Relaxed surfaces of TiTa2N2O4 (P42/mnm)

Miller indices refer to the conventional cell with roughly a = 4.7 Å, c = 9.2 Å. A slab's termination, or an adsorbate's site, needn't be the most stable one. Unless it was free, the lattice is the bulk crystal's, which may come from another functional.

A (110) slab (16 N, 32 O, 16 Ta and 8 Ti atoms), relaxed in r2SCAN:
72
Lattice="6.6513 0 0 0 9.2478 0 0 0 27.5149" pbc="T T F"
N 0 0 7.274
O 0 3.122 7.398
O 0 6.126 7.398
Ta 0 1.474 8.43
Ti 0 4.624 8.413
Ta 0 7.774 8.43
O 2.079 1.541 8.554
O 4.572 1.541 8.554
O 2.079 7.707 8.554
O 4.572 7.707 8.554
N 2.048 4.624 8.66
N 4.604 4.624 8.66
Ti 3.326 0 8.937
Ta 3.326 3.164 8.96
Ta 3.326 6.084 8.96
N 0 0 9.943
O 0 3.04 9.989
O 0 6.208 9.989
N 3.326 0 10.742
O 3.326 3.103 10.815
O 3.326 6.145 10.815
Ti 0 0 11.762
Ta 0 3.161 11.87
Ta 0 6.086 11.87
O 1.307 1.537 12.04
O 5.344 1.537 12.04
N 1.328 4.624 12.047
N 5.323 4.624 12.047
O 1.307 7.711 12.04
O 5.344 7.711 12.04
Ta 3.326 1.455 12.214
Ta 3.326 7.792 12.214
Ti 3.326 4.624 12.339
N 3.326 0 13.416
O 3.326 3.062 13.417
O 3.326 6.186 13.417
N 0 0 14.099
O 0 3.062 14.098
O 0 6.186 14.098
Ti 0 4.624 15.176
Ta 0 1.455 15.301
Ta 0 7.792 15.301
O 2.019 1.537 15.475
O 4.633 1.537 15.475
N 1.998 4.624 15.468
N 4.654 4.624 15.468
O 2.019 7.711 15.475
O 4.633 7.711 15.475
Ta 3.326 3.161 15.645
Ta 3.326 6.086 15.645
Ti 3.326 0 15.753
O 0 3.103 16.7
O 0 6.145 16.7
N 0 0 16.773
O 3.326 3.04 17.526
O 3.326 6.208 17.526
N 3.326 0 17.572
Ti 0 0 18.578
Ta 0 3.164 18.555
Ta 0 6.084 18.555
N 1.278 4.624 18.855
N 5.373 4.624 18.855
O 1.247 1.541 18.96
O 5.405 1.541 18.96
O 1.247 7.707 18.96
O 5.405 7.707 18.96
Ta 3.326 1.474 19.085
Ti 3.326 4.624 19.102
Ta 3.326 7.774 19.085
O 3.326 3.122 20.117
O 3.326 6.126 20.117
N 3.326 0 20.241
